Relaxed surfaces of Ni2PtGa3 (P212121)

Miller indices refer to the conventional cell with roughly a = 4.7 Å, b = 4.7 Å, c = 14.2 Å. A slab's termination, or an adsorbate's site, needn't be the most stable one. Unless it was free, the lattice is the bulk crystal's, which may come from another functional.

A (001) slab (12 Ga, 8 Ni and 4 Pt atoms), relaxed in r2SCAN:
24
Lattice="4.7251 0 0 0 4.7469 0 0 0 27.0593" pbc="T T F"
Ga 2.875 3.136 7.232
Ni 0.523 4.043 7.472
Ga 0.636 1.673 7.908
Pt 2.987 0.724 8.094
Ni 3.999 3.045 9.521
Ga 1.612 3.939 9.586
Ga 3.947 0.829 10.426
Ni 1.659 1.692 10.483
Pt 0.627 4.075 11.853
Ga 3.057 3.033 11.957
Ni 3.032 0.656 12.842
Ga 0.725 1.643 12.791
Ni 4.055 3.03 14.218
Ga 1.638 4.016 14.268
Ga 4.031 0.66 15.102
Pt 1.735 1.701 15.206
Ga 3.141 3.203 16.633
Ni 0.704 4.066 16.577
Ni 3.089 0.672 17.538
Ga 0.751 1.566 17.473
Pt 4.101 3.098 18.965
Ga 1.727 4.047 19.151
Ni 1.839 1.669 19.588
Ga 4.213 0.762 19.827

A (100) slab (36 Ga, 24 Ni and 12 Pt atoms), relaxed in r2SCAN:
72
Lattice="4.7251 0 0 0 14.1778 0 0 0 27.1355" pbc="T T F"
Ga 0.852 6.482 7.203
Ga 0.72 1.84 7.297
Pt 1.646 8.9 7.328
Ga 0.805 11.321 7.364
Ni 1.632 4.15 7.458
Ni 1.638 13.614 7.479
Ga 3.946 4.115 7.728
Ga 3.976 13.459 7.84
Pt 3.058 1.719 8.103
Ga 3.978 8.736 8.058
Ni 3.106 6.41 8.202
Ni 3.115 11.158 8.175
Ni 0.646 0.686 9.527
Pt 0.598 5.409 9.553
Ga 1.632 7.801 9.6
Ni 0.689 10.16 9.557
Ga 1.708 12.567 9.613
Ga 1.618 3.074 9.711
Ga 3.082 0.717 10.415
Ga 3.162 10.161 10.382
Ni 4.042 3.026 10.498
Ga 3.038 5.466 10.526
Ni 4.041 7.766 10.494
Pt 4.111 12.5 10.504
Ga 0.674 1.591 11.882
Ni 1.641 4.054 11.911
Pt 1.724 8.784 11.89
Ni 1.685 13.515 11.892
Ga 0.704 6.363 11.957
Ga 0.776 11.103 12.046
Ga 3.931 4.012 12.724
Ga 3.994 13.459 12.818
Pt 2.978 1.698 12.87
Ni 3.024 6.412 12.894
Ga 4.027 8.68 12.884
Ni 3.061 11.15 12.878
Ni 0.662 0.677 14.242
Pt 0.615 5.391 14.265
Ga 1.632 7.808 14.317
Ni 0.699 10.117 14.258
Ga 1.665 12.587 14.252
Ga 1.569 3.077 14.411
Ga 3.138 10.164 15.089
Ga 3.066 0.726 15.178
Ni 4.004 3.035 15.224
Ni 4.048 7.751 15.244
Pt 4.087 12.483 15.246
Ga 3.037 5.498 15.253
Ga 0.675 1.623 16.61
Ni 1.679 4.063 16.638
Pt 1.748 8.767 16.632
Ni 1.679 13.501 16.641
Ga 0.719 6.372 16.721
Ga 0.8 11.106 16.754
Ga 3.98 4.015 17.425
Ga 4.071 8.7 17.522
Ga 3.995 13.466 17.536
Pt 2.96 1.68 17.582
Ni 3.009 6.403 17.609
Ni 3.052 11.107 17.578
Ni 0.743 0.678 18.934
Pt 0.695 5.37 19.032
Ni 0.753 10.109 18.96
Ga 1.615 12.531 19.077
Ga 1.613 7.808 19.295
Ga 1.584 2.974 19.407
Ni 3.995 2.939 19.677
Ni 4.001 7.653 19.656
Ga 3.082 5.248 19.839
Ga 3.167 9.946 19.771
Pt 4.008 12.366 19.808
Ga 3.214 0.607 19.933

A (010) slab (36 Ga, 24 Ni and 12 Pt atoms), relaxed in r2SCAN:
72
Lattice="4.7469 0 0 0 14.1778 0 0 0 27.142" pbc="T T F"
Ga 1.872 8.589 7.245
Ga 1.787 13.377 7.282
Ga 1.871 4.045 7.437
Ni 4.186 7.771 7.436
Pt 4.173 12.525 7.359
Ni 4.204 3.144 7.555
Ga 4.004 10.144 7.811
Ga 4.056 0.799 7.95
Ga 4.089 5.503 7.961
Pt 1.691 1.656 8.18
Ni 1.709 6.373 8.204
Ni 1.724 11.053 8.152
Pt 0.705 8.822 9.525
Ni 0.687 4.075 9.599
Ga 3.121 7.804 9.638
Ga 3.028 12.556 9.602
Ni 0.695 13.546 9.58
Ga 3.177 3.014 9.736
Ga 0.821 11.125 10.408
Ni 3.05 0.652 10.52
Ga 0.67 1.605 10.5
Pt 3.05 5.37 10.549
Ga 0.715 6.359 10.468
Ni 3.063 10.127 10.47
Ni 4.083 7.766 11.9
Ga 1.704 8.702 11.918
Pt 4.074 12.486 11.868
Ni 4.069 3.034 11.959
Ga 1.534 4.035 12.018
Ga 1.638 13.471 11.966
Ga 4.011 0.73 12.84
Ga 3.917 10.161 12.758
Pt 1.695 1.713 12.933
Ga 4.068 5.495 12.856
Ni 1.707 6.428 12.877
Ni 1.698 11.157 12.853
Pt 0.679 8.802 14.209
Ni 0.675 4.069 14.289
Ga 3.109 7.819 14.302
Ga 3.052 12.584 14.286
Ni 0.667 13.517 14.265
Ga 3.204 3.072 14.384
Ga 0.84 11.124 15.124
Ni 3.038 0.678 15.242
Ga 0.67 1.613 15.224
Ga 0.735 6.382 15.176
Ni 3.051 10.123 15.183
Pt 3.046 5.397 15.274
Ni 4.071 7.741 16.622
Ga 1.703 8.693 16.642
Pt 4.07 12.459 16.593
Ni 4.057 3.038 16.672
Ga 1.552 4.037 16.734
Ga 1.658 13.448 16.674
Ga 3.943 10.103 17.406
Ga 4 0.716 17.504
Ga 4.093 5.467 17.54
Ni 1.686 11.163 17.543
Pt 1.669 1.733 17.617
Ni 1.678 6.457 17.562
Ni 0.665 13.462 18.938
Ni 0.649 3.964 18.99
Pt 0.682 8.745 18.962
Ga 3.065 7.888 19.192
Ga 3.031 12.592 19.181
Ga 3.116 3.055 19.331
Ni 2.916 10.233 19.587
Ni 2.934 0.682 19.706
Ga 0.503 11.134 19.705
Pt 2.947 5.436 19.783
Ga 0.501 1.5 19.897
Ga 0.586 6.289 19.86

A (011) slab (36 Ga, 24 Ni and 12 Pt atoms), relaxed in r2SCAN with the first 24 atoms held:
72
Lattice="4.7469 0 0 0 14.9445 0 0 0 27.332" pbc="T T F"
Ni 0.663 1.071 11.593
Ga 0.679 3.53 11.828
Ga 3.052 0.204 11.903
Ni 3.036 2.664 12.138
Ga 1.533 6.303 12.475
Ni 1.711 8.866 12.562
Ni 4.068 5.337 12.701
Ga 4.068 7.987 12.833
Pt 0.671 11.526 13.043
Ga 0.841 14.017 13.2
Ga 3.108 10.636 13.45
Ni 3.052 13.109 13.598
Ga 1.639 1.781 13.911
Pt 4.076 0.824 14.119
Pt 1.702 4.405 14.095
Ga 4.013 3.448 14.303
Ni 0.679 7.065 14.615
Ga 0.734 9.537 14.764
Ga 3.214 6.156 15.014
Pt 3.045 8.647 15.171
Ga 1.695 12.187 15.381
Ni 1.694 14.836 15.513
Ni 4.084 11.307 15.652
Ga 3.906 13.87 15.739
Ga 0.544 2.05 7.294
Ga 2.85 13.814 7.449
Ni 0.527 14.647 7.395
Ni 2.953 1.258 7.759
Ga 1.745 4.912 7.997
Ni 4.098 3.947 8.343
Ga 4.005 6.478 8.252
Ni 1.644 7.27 8.316
Ga 3.081 9.219 8.541
Ga 0.758 12.445 8.511
Pt 0.682 9.987 8.665
Ni 3.057 11.687 9.065
Ga 1.615 0.306 9.496
Pt 1.688 2.961 9.573
Pt 4.045 14.244 9.696
Ga 4.008 1.969 9.831
Ni 0.67 5.58 10.166
Ga 0.677 8.055 10.333
Ga 3.193 4.687 10.572
Pt 3.026 7.181 10.69
Ga 1.71 10.7 10.873
Ni 1.692 13.32 11.024
Ni 4.016 9.818 11.191
Ga 3.915 12.341 11.247
Ni 0.659 2.561 16.093
Ga 0.681 4.994 16.32
Ga 3.034 1.72 16.43
Ni 3.049 4.147 16.649
Ga 1.541 7.772 16.93
Ni 1.628 10.35 17
Ni 4.085 6.829 17.209
Ga 4.053 9.517 17.322
Pt 0.643 12.993 17.509
Ga 0.781 0.561 17.601
Ga 3.04 12.085 17.867
Ni 3.039 14.539 18.009
Pt 1.737 5.851 18.548
Pt 4.073 2.35 18.662
Ga 1.691 3.282 18.667
Ga 4.117 4.931 18.803
Ni 0.668 8.538 18.992
Ga 3.091 7.756 19.435
Pt 2.941 10.193 19.564
Ni 1.82 1.087 19.697
Ga 0.595 10.897 19.785
Ni 3.972 12.892 19.884
Ga 1.609 13.554 19.946
Ga 4.213 0.311 20.1

A (101) slab (36 Ga, 24 Ni and 12 Pt atoms), relaxed in r2SCAN:
72
Lattice="4.7251 0 0 0 14.9514 0 0 0 29.0448" pbc="T T F"
Ga 0.714 5.114 7.364
Pt 1.678 7.354 8.092
Ni 3.12 4.872 8.247
Ga 1.745 1.022 8.565
Ga 3.997 7.041 8.755
Ga 0.792 9.604 8.809
Pt 0.642 3.271 9.023
Ni 4.076 0.902 9.382
Ni 3.108 9.247 9.593
Ni 1.639 11.686 9.585
Ga 3.063 3.115 9.936
Ga 1.601 5.576 9.926
Ga 3.973 11.499 9.947
Ga 0.624 13.903 9.905
Ni 0.698 7.856 10.597
Ni 4.028 5.315 10.793
Pt 2.935 13.758 10.849
Ni 1.641 1.384 10.968
Ga 3.163 7.622 11.393
Ga 1.707 10.131 11.369
Ga 0.675 3.491 11.644
Ga 3.91 0.987 11.733
Ni 0.686 12.367 11.953
Pt 4.115 9.826 12.196
Pt 1.715 5.833 12.385
Ni 3.017 3.254 12.538
Ga 3.107 12.152 12.814
Ga 1.606 14.574 12.866
Ga 0.766 8.003 13.234
Ga 4.024 5.404 13.281
Pt 0.635 1.861 13.582
Ni 4.037 14.285 13.72
Ni 1.701 10.352 13.816
Ni 3.056 7.779 14.03
Ga 1.641 4.13 14.356
Ga 3.056 1.655 14.545
Ga 0.694 12.483 14.5
Ga 4.003 10.008 14.689
Ni 0.693 6.359 15.014
Ni 4.064 3.786 15.229
Ni 1.674 14.804 15.325
Pt 2.998 12.277 15.462
Ga 3.129 6.135 15.811
Ga 1.661 8.734 15.763
Ga 0.744 1.986 16.23
Ga 3.968 14.515 16.179
Ni 0.654 10.884 16.507
Pt 4.077 8.305 16.66
Pt 1.752 4.312 16.848
Ni 3.048 1.771 17.092
Ga 1.547 13.151 17.312
Ga 3.037 10.647 17.401
Ga 4.07 4.007 17.676
Ga 0.8 6.516 17.652
Ni 4.004 12.754 18.077
Pt 0.572 0.38 18.195
Ni 1.666 8.823 18.252
Ni 3.06 6.282 18.447
Ga 2.987 0.235 19.14
Ga 1.61 2.639 19.098
Ga 3.964 8.562 19.119
Ga 0.701 11.023 19.109
Ni 4.001 2.452 19.46
Ni 0.745 4.891 19.451
Ni 1.714 13.236 19.663
Pt 3.005 10.867 20.022
Ga 3.155 4.534 20.236
Ga 1.635 7.097 20.29
Ga 4.107 13.116 20.48
Ni 0.757 9.266 20.798
Pt 4.041 6.784 20.952
Ga 3.077 9.024 21.681

A (106) slab (60 Ga, 40 Ni and 20 Pt atoms), relaxed in r2SCAN:
120
Lattice="4.7251 0 0 0 31.8153 0 0 0 23.4613" pbc="T T F"
Ga 0.61 8.524 7.098
Ga 0.69 19.022 7.129
Ga 0.649 29.749 7.209
Ga 1.793 11.357 7.341
Pt 1.822 13.905 7.324
Ga 3.948 2.443 7.434
Ga 3.106 16.051 7.401
Ga 1.741 22.025 7.427
Ga 4 23.756 7.389
Ni 1.653 24.45 7.412
Ga 1.796 0.682 7.491
Ni 1.679 3.163 7.474
Pt 0.602 6.08 7.469
Ga 4.135 12.978 7.47
Ni 0.734 16.699 7.528
Ga 2.976 26.474 7.509
Ga 2.984 5.203 7.596
Ni 0.575 27.328 7.574
Ni 2.994 18.437 7.696
Pt 2.997 28.974 7.723
Ni 3.053 7.706 7.776
Pt 4.101 21.093 7.79
Ni 4.143 10.502 7.902
Ni 4.108 31.697 7.962
Pt 1.76 9.702 9.237
Ni 1.71 20.306 9.246
Ga 0.635 25.568 9.242
Ga 0.638 4.302 9.293
Ga 0.764 14.823 9.327
Ni 1.689 30.907 9.339
Ni 0.661 23.064 9.44
Pt 0.634 1.792 9.522
Ga 1.606 7.101 9.549
Ni 0.74 12.371 9.489
Ga 1.632 17.761 9.54
Ga 4.034 19.399 9.648
Ga 1.585 28.18 9.601
Ga 4.061 8.737 9.712
Ga 3.962 30.085 9.729
Ni 2.999 3.451 9.794
Ni 3.064 14.062 9.799
Pt 4.01 16.758 9.837
Pt 2.976 24.725 9.791
Ni 3.976 6.179 9.93
Ga 3.17 11.666 9.896
Ga 3.09 22.231 9.898
Ni 3.982 27.414 9.956
Ga 3.06 0.953 10.092
Ni 1.686 16.047 11.346
Ga 0.717 21.314 11.284
Pt 1.712 5.448 11.396
Ga 0.813 10.579 11.425
Ni 1.653 26.648 11.442
Ga 0.732 0.043 11.455
Ni 0.733 8.151 11.611
Ni 0.685 18.791 11.554
Pt 0.671 29.343 11.631
Ga 1.638 2.832 11.694
Ga 1.651 13.501 11.671
Ga 1.57 23.941 11.671
Ga 4.014 4.475 11.79
Ga 4 15.145 11.767
Pt 3.033 20.448 11.83
Ga 3.933 25.851 11.79
Ni 3.096 9.825 11.851
Ni 3.048 31 11.907
Ga 3.175 7.397 12.036
Ga 3.095 17.933 12.006
Ni 4.016 23.144 12.019
Ni 4.049 1.929 12.115
Pt 4.075 12.529 12.065
Ga 3.08 28.477 12.177
Ga 0.698 17.024 13.369
Ni 1.613 11.797 13.532
Ni 1.619 22.377 13.506
Pt 1.647 1.218 13.624
Ga 0.807 6.31 13.566
Ga 0.728 27.56 13.564
Ni 0.702 3.914 13.662
Ga 1.699 9.239 13.749
Ni 0.637 14.525 13.667
Ga 1.6 19.706 13.732
Pt 0.613 25.066 13.67
Ga 1.671 30.392 13.813
Ga 3.995 0.215 13.922
Ga 3.968 10.876 13.912
Pt 2.996 16.184 13.94
Ga 3.948 21.611 13.86
Ni 3.102 5.605 13.972
Ni 3.023 26.727 14.021
Ga 3.126 3.154 14.134
Ni 4.051 18.884 14.122
Pt 4.123 8.274 14.224
Ga 3.001 13.674 14.169
Ga 2.998 24.224 14.22
Ni 4.073 29.486 14.215
Ni 1.745 18.094 15.5
Ni 1.781 7.474 15.56
Ni 0.69 10.27 15.685
Pt 0.634 20.818 15.739
Pt 1.738 28.699 15.671
Ni 0.632 31.355 15.765
Ni 3.096 1.277 15.933
Ga 0.622 12.773 15.866
Ni 2.937 22.463 15.887
Ga 1.772 4.998 15.991
Pt 2.964 11.896 15.993
Ni 4.042 14.813 15.988
Ga 1.586 15.533 16.027
Ga 4.159 17.295 15.97
Ga 0.613 23.317 15.952
Ni 4.015 25.342 16.049
Ga 4.103 27.767 16.034
Ga 0.743 1.925 16.061
Pt 4.184 4.071 16.137
Ga 4.156 6.619 16.12
Ga 1.638 26.036 16.073
Ga 3.012 20.042 16.252
Ga 3.053 30.769 16.332
Ga 2.972 9.452 16.363

A (023) slab (60 Ga, 40 Ni and 20 Pt atoms), relaxed in r2SCAN:
120
Lattice="4.7469 0 0 0 31.7015 0 0 0 23.4666" pbc="T T F"
Ga 0.738 29.572 7.124
Ga 0.723 8.579 7.176
Ga 0.517 18.965 7.191
Ga 3.026 26.347 7.287
Pt 0.621 27.13 7.345
Ga 1.766 0.788 7.389
Ga 4.109 2.497 7.417
Pt 1.766 3.331 7.387
Ga 4.04 13.136 7.445
Ga 1.754 21.971 7.43
Ga 3.992 23.562 7.439
Ni 1.636 24.348 7.379
Ga 1.888 11.247 7.482
Ni 1.753 13.731 7.453
Ga 2.915 15.859 7.557
Ni 0.554 16.637 7.573
Ga 3.137 5.389 7.686
Ni 0.707 6.18 7.669
Ni 3.061 28.832 7.663
Pt 3.083 7.873 7.767
Ni 2.927 18.269 7.751
Pt 4.139 31.603 7.761
Ni 4.088 21.055 7.928
Ni 4.195 10.473 8.022
Ga 0.642 25.429 9.235
Ni 1.749 30.792 9.184
Ga 0.638 4.332 9.341
Ga 0.798 14.881 9.288
Pt 1.652 20.266 9.265
Ni 1.77 9.711 9.39
Ni 0.69 1.85 9.477
Pt 0.692 12.378 9.507
Ni 0.649 22.948 9.454
Ga 1.711 28.098 9.451
Ga 1.549 17.639 9.594
Ga 3.954 29.88 9.588
Ga 1.598 7.192 9.655
Ga 3.969 19.325 9.705
Ni 3.071 3.51 9.8
Ga 4.149 8.837 9.814
Ni 3.024 14.033 9.839
Pt 2.995 24.609 9.75
Ga 3.079 1.052 9.869
Pt 3.946 16.688 9.918
Ni 4.033 27.316 9.888
Ni 4.069 6.236 9.982
Ga 3.13 11.6 10.043
Ga 3.167 22.129 10.013
Ga 0.885 0.065 11.271
Ni 1.695 26.565 11.323
Pt 1.739 5.482 11.45
Ni 1.648 15.998 11.417
Ga 0.641 21.187 11.407
Ga 0.766 10.66 11.477
Pt 0.721 29.27 11.465
Ni 0.627 18.724 11.615
Ga 1.508 24.011 11.642
Ga 1.676 2.848 11.654
Ni 0.747 8.163 11.722
Ga 1.676 13.381 11.726
Ga 4.049 25.715 11.741
Ni 3.12 30.933 11.744
Ga 4.049 4.547 11.813
Ga 3.882 15.086 11.824
Ni 3.001 20.372 11.851
Pt 4.112 1.913 12.017
Pt 3.095 9.827 12.002
Ni 4.021 23.098 12.049
Ga 3.14 28.437 11.99
Ni 4.069 12.531 12.144
Ga 3.015 17.91 12.06
Ga 3.258 7.33 12.195
Ga 0.756 27.496 13.423
Ni 1.695 1.159 13.484
Ga 0.793 16.967 13.453
Pt 1.572 22.409 13.549
Ga 0.706 6.343 13.598
Ni 1.66 11.78 13.579
Ni 0.65 25.063 13.628
Ni 0.697 3.885 13.667
Pt 0.622 14.487 13.716
Ga 1.776 30.259 13.653
Ga 3.972 0.203 13.812
Ga 1.596 19.772 13.761
Ga 1.581 9.216 13.879
Ga 3.923 21.458 13.872
Ni 3.064 5.545 13.99
Ga 4.085 10.999 14.016
Ni 3.022 16.148 14.012
Pt 3.065 26.718 13.96
Ga 3.011 3.063 14.126
Ni 4.143 29.385 14.077
Ga 3.016 13.667 14.231
Pt 4.025 18.831 14.202
Ga 3.172 24.215 14.179
Ni 4.123 8.305 14.283
Ni 1.822 28.624 15.444
Ni 1.715 18.042 15.538
Pt 1.765 7.493 15.705
Ni 0.553 20.828 15.715
Pt 0.709 31.223 15.699
Ni 3.081 1.215 15.798
Ga 0.763 2.006 15.78
Ni 0.688 10.264 15.804
Ni 2.928 22.459 15.894
Ga 0.542 23.237 15.909
Ga 1.735 4.898 16.049
Ga 1.618 15.534 16.027
Ga 4.127 17.125 16.037
Ni 4.126 25.365 16.014
Ga 1.666 25.961 16.022
Ga 4.261 27.85 15.984
Pt 4.14 4.064 16.08
Ga 4.139 6.607 16.077
Pt 2.995 11.966 16.122
Ni 4.009 14.748 16.087
Ga 0.653 12.749 16.179
Ga 3.111 9.524 16.343
Ga 2.891 20.132 16.275
Ga 3.097 30.518 16.291

A (210) slab (60 Ga, 40 Ni and 20 Pt atoms), relaxed in r2SCAN:
120
Lattice="10.5755 0 0 0 14.1778 0 0 0 23.4894" pbc="T T F"
Ga 8.392 4.092 7.145
Ga 8.447 13.514 7.11
Ga 8.632 8.773 7.198
Ga 2.518 10.078 7.298
Pt 3.296 12.454 7.319
Ga 2.39 0.722 7.432
Ni 3.177 3.035 7.437
Ga 0.769 7.713 7.37
Pt 6.163 8.833 7.44
Ga 5.446 11.21 7.44
Ga 0.802 12.396 7.4
Ga 0.752 2.91 7.499
Ga 2.572 5.45 7.547
Ga 5.369 6.402 7.489
Ni 3.318 7.72 7.475
Ga 5.197 1.699 7.57
Ni 6.048 4.06 7.587
Ni 6.093 13.568 7.565
Pt 7.707 1.72 7.687
Ni 7.819 11.169 7.734
Pt 10.481 5.33 7.835
Ni 7.863 6.438 7.772
Ni 10.458 0.627 7.929
Ni 10.549 10.046 7.911
Ni 9.661 2.992 9.27
Ga 4.231 4.062 9.281
Ni 9.736 7.744 9.318
Ga 4.421 8.761 9.33
Pt 9.747 12.461 9.273
Ga 4.323 13.491 9.286
Ni 1.805 4.018 9.481
Pt 1.884 8.792 9.47
Ga 7.109 12.572 9.518
Ni 1.815 13.519 9.501
Ga 7.121 7.845 9.55
Ga 8.846 10.146 9.635
Ga 8.751 0.681 9.702
Ga 7.085 3.101 9.651
Pt 3.467 1.698 9.8
Ga 8.832 5.458 9.763
Ni 3.526 6.467 9.805
Ni 3.52 11.159 9.814
Ni 6.195 0.712 9.937
Ga 0.966 1.595 9.947
Pt 6.172 5.478 9.905
Ga 1.065 6.348 9.918
Ni 6.269 10.182 9.93
Ga 1.129 11.102 10.071
Ga 0.013 3.993 11.315
Ni 5.432 3.037 11.391
Ni 5.497 7.78 11.41
Pt 5.502 12.482 11.419
Ga 0.089 13.433 11.417
Ga 0.178 8.678 11.455
Ni 8.161 4.034 11.609
Pt 8.236 8.759 11.608
Ga 2.876 12.603 11.627
Ni 8.162 13.482 11.637
Ga 2.885 7.823 11.677
Ga 4.606 10.158 11.705
Ga 4.573 0.734 11.812
Ga 2.851 3.069 11.785
Pt 9.797 1.67 11.882
Ga 4.582 5.514 11.862
Ni 9.871 6.393 11.852
Ni 9.872 11.123 11.88
Ga 7.279 1.589 12.034
Ni 1.96 0.691 12.08
Pt 1.955 5.393 12.07
Ga 7.368 6.344 12.073
Ni 2.025 10.126 12.099
Ga 7.445 11.081 12.174
Ga 6.329 4.013 13.419
Ga 6.492 8.684 13.542
Ni 1.189 3.093 13.56
Ni 1.262 7.8 13.553
Pt 1.285 12.567 13.584
Ga 6.393 13.437 13.572
Ni 3.937 4.07 13.675
Pt 3.99 8.787 13.69
Ga 9.201 12.547 13.727
Ni 3.931 13.556 13.684
Ga 9.282 7.77 13.787
Ga 0.372 10.19 13.838
Ga 0.337 0.756 13.939
Ga 9.187 3.057 13.854
Pt 5.573 1.703 14.02
Ga 0.349 5.483 13.971
Ni 5.643 6.43 13.989
Ni 5.652 11.107 14.008
Ni 8.297 0.655 14.171
Ga 3.036 1.672 14.16
Pt 8.286 5.372 14.216
Ga 3.134 6.402 14.204
Ni 8.372 10.081 14.219
Ga 3.227 11.151 14.209
Ni 7.484 2.957 15.579
Ni 7.575 7.716 15.561
Pt 7.552 12.419 15.654
Ni 10.17 13.527 15.717
Ni 10.214 4.08 15.756
Pt 10.326 8.809 15.802
Ni 1.365 6.479 15.924
Ga 2.26 8.788 15.92
Ni 1.41 11.149 15.902
Ga 4.886 12.539 15.943
Ni 4.14 0.631 16.014
Pt 1.295 1.744 16.049
Ga 2.011 4.121 16.05
Ga 6.705 9.999 15.991
Ga 2.088 13.491 16.001
Ga 6.689 0.624 16.119
Ga 6.655 5.307 16.089
Ga 5.067 7.81 16.057
Ni 4.28 10.124 16.052
Ga 4.939 2.989 16.191
Pt 4.162 5.365 16.171
Ga 9.401 1.684 16.292
Ga 9.641 11.181 16.345
Ga 9.586 6.425 16.379

A (110) slab (48 Ga, 32 Ni and 16 Pt atoms), relaxed in r2SCAN:
96
Lattice="6.6978 0 0 0 14.1778 0 0 0 27.3526" pbc="T T F"
Ga 5.137 1.72 7.21
Ga 5.506 6.461 7.39
Ga 5.543 11.368 7.36
Ga 1.102 5.144 7.69
Ga 1.219 0.648 7.798
Ga 1.42 9.888 7.817
Ni 5.683 4.072 7.989
Pt 5.767 8.936 7.957
Ni 5.808 13.641 7.995
Ni 1.2 7.474 8.458
Pt 1.553 12.346 8.509
Ni 1.565 2.945 8.605
Pt 3.388 5.495 8.584
Ga 3.53 8.008 8.705
Ni 3.595 10.375 8.688
Ni 3.399 0.749 8.78
Ga 3.957 12.678 9.305
Ga 3.814 3.146 9.368
Pt 5.941 1.718 9.602
Ni 5.888 6.398 9.733
Ni 6.004 11.164 9.696
Ga 0.021 4.02 10.111
Ga 0.038 13.478 10.209
Ga 6.599 8.641 10.263
Ga 1.702 1.56 10.504
Ga 1.668 6.295 10.461
Ga 1.681 11.068 10.612
Ga 4.233 5.512 11.149
Pt 2.4 8.703 11.085
Ga 4.434 10.101 11.095
Ga 4.345 0.708 11.189
Ni 2.331 4.037 11.168
Ni 2.376 13.472 11.178
Ni 4.943 3.035 11.861
Ni 4.969 7.738 11.91
Pt 4.984 12.448 11.871
Ni 6.659 0.67 12.22
Pt 6.628 5.39 12.173
Ni 6.666 10.14 12.167
Pt 2.567 1.72 12.839
Ni 2.574 6.412 12.804
Ga 0.594 7.816 12.807
Ni 2.637 11.147 12.81
Ga 0.639 12.553 12.796
Ga 0.448 3.053 12.9
Ga 3.344 4.04 13.368
Ga 3.294 8.7 13.478
Ga 3.327 13.458 13.466
Ga 4.994 1.611 13.875
Ga 4.96 6.369 13.887
Ga 4.943 11.129 13.985
Ga 0.996 0.727 14.545
Ni 5.65 4.058 14.542
Pt 5.72 8.809 14.514
Ga 1.142 10.142 14.452
Ni 5.713 13.501 14.549
Ga 0.951 5.465 14.556
Ni 1.628 7.759 15.133
Ni 1.621 3.051 15.185
Pt 1.659 12.479 15.18
Ni 3.318 0.649 15.443
Pt 3.303 5.359 15.481
Ni 3.344 10.124 15.491
Ni 5.912 6.383 16.175
Ga 3.942 7.797 16.164
Ni 5.956 11.125 16.185
Ga 4.054 12.601 16.204
Pt 5.887 1.614 16.267
Ga 3.854 3.012 16.257
Ga 6.606 3.979 16.741
Ga 6.586 8.649 16.848
Ga 6.619 13.384 16.891
Ga 1.689 1.552 17.089
Ga 1.552 6.389 17.144
Ga 1.569 11.109 17.242
Ni 2.399 13.487 17.62
Ni 2.284 4.075 17.656
Pt 2.347 8.807 17.751
Ga 4.33 5.589 18.048
Ga 4.473 10.235 17.985
Ga 4.757 0.919 18.648
Ni 4.889 7.838 18.573
Ni 4.692 3.286 18.665
Ni 0.025 10.034 18.748
Pt 0.037 5.257 18.844
Pt 4.9 12.584 18.769
Ni 0.39 0.385 18.895
Pt 2.521 1.847 19.396
Ni 2.479 6.552 19.358
Ni 2.605 11.161 19.363
Ga 0.17 2.799 19.535
Ga 0.371 7.737 19.554
Ga 0.488 12.233 19.662
Ga 2.744 4.28 19.992
Ga 2.781 13.549 19.962
Ga 3.151 8.808 20.143

A (103) slab (48 Ga, 32 Ni and 16 Pt atoms), relaxed in r2SCAN:
96
Lattice="4.7251 0 0 0 20.0951 0 0 0 27.2373" pbc="T T F"
Ga 1.656 1.389 7.122
Ga 1.739 7.93 7.234
Ga 1.764 14.611 7.321
Ga 0.439 5.247 7.689
Ga 0.517 12.126 7.711
Ga 0.722 18.916 7.747
Pt 4.111 7.514 7.83
Ni 4.112 0.836 7.912
Ni 4.11 14.264 7.979
Ni 2.752 5.233 8.419
Pt 2.867 11.826 8.486
Pt 0.689 16.59 8.616
Ni 3.152 18.434 8.617
Ni 0.886 3.178 8.678
Ni 0.684 9.893 8.699
Ga 3.263 2.903 8.829
Ga 3.085 9.433 9.2
Ga 3.098 16.088 9.382
Pt 1.878 0.673 9.53
Ni 1.626 7.386 9.598
Ni 1.659 14.071 9.644
Ga 3.95 6.624 10.112
Ga 3.919 13.382 10.148
Ga 4.152 20.004 10.162
Ga 1.596 4.994 10.437
Ga 1.63 18.322 10.426
Ga 1.521 11.549 10.542
Pt 4.019 4.173 11.01
Ga 0.632 9.013 11.038
Ga 0.828 2.21 11.145
Ni 3.957 10.971 11.135
Ga 0.706 15.659 11.116
Ni 4.068 17.637 11.127
Pt 2.955 8.357 11.786
Ni 3.033 15.024 11.825
Ni 3.092 1.612 11.855
Ni 0.658 6.669 12.073
Ni 0.776 20.027 12.136
Pt 0.653 13.327 12.159
Ni 1.707 3.991 12.721
Ga 3.067 6.009 12.706
Ga 3.194 19.455 12.708
Ni 1.652 10.704 12.81
Pt 1.76 17.402 12.751
Ga 3.055 12.699 12.899
Ga 4.042 3.271 13.37
Ga 3.936 10.047 13.369
Ga 4.058 16.602 13.429
Ga 1.695 1.678 13.808
Ga 1.573 8.232 13.868
Ga 1.68 15.008 13.867
Ga 0.692 5.581 14.339
Ni 4.015 7.575 14.428
Pt 4.123 0.877 14.487
Ga 0.705 12.271 14.531
Ni 4.07 14.289 14.516
Ga 0.832 18.92 14.53
Pt 3.016 4.952 15.078
Ni 3.138 18.347 15.102
Ni 3.021 11.61 15.164
Ni 0.67 3.255 15.413
Ni 0.729 16.668 15.382
Pt 0.592 9.922 15.451
Ni 1.706 0.642 16.11
Ga 3.068 2.621 16.121
Ni 1.595 7.308 16.102
Ga 3.191 16.07 16.093
Ga 2.995 9.267 16.2
Pt 1.656 14.106 16.227
Ga 3.884 6.731 16.696
Ga 3.959 13.286 16.8
Ga 3.992 20.052 16.811
Ga 1.557 4.897 17.089
Ga 1.588 11.656 17.125
Ga 1.789 18.371 17.075
Ni 4.021 4.209 17.593
Ni 3.989 10.894 17.639
Pt 4.241 17.606 17.707
Ga 0.736 2.192 17.856
Ga 0.723 8.846 18.038
Ga 0.901 15.376 18.409
Ni 3.047 8.387 18.539
Pt 3.052 1.69 18.621
Ni 3.248 15.102 18.559
Ni 0.789 19.94 18.62
Pt 0.505 6.453 18.751
Ni 0.389 13.047 18.818
Ni 1.747 4.016 19.258
Ni 1.749 17.443 19.326
Pt 1.748 10.766 19.407
Ga 2.88 6.153 19.526
Ga 2.802 13.033 19.548
Ga 3.084 19.459 19.491
Ga 4.127 3.668 19.916
Ga 4.101 10.349 20.004
Ga 4.018 16.891 20.115
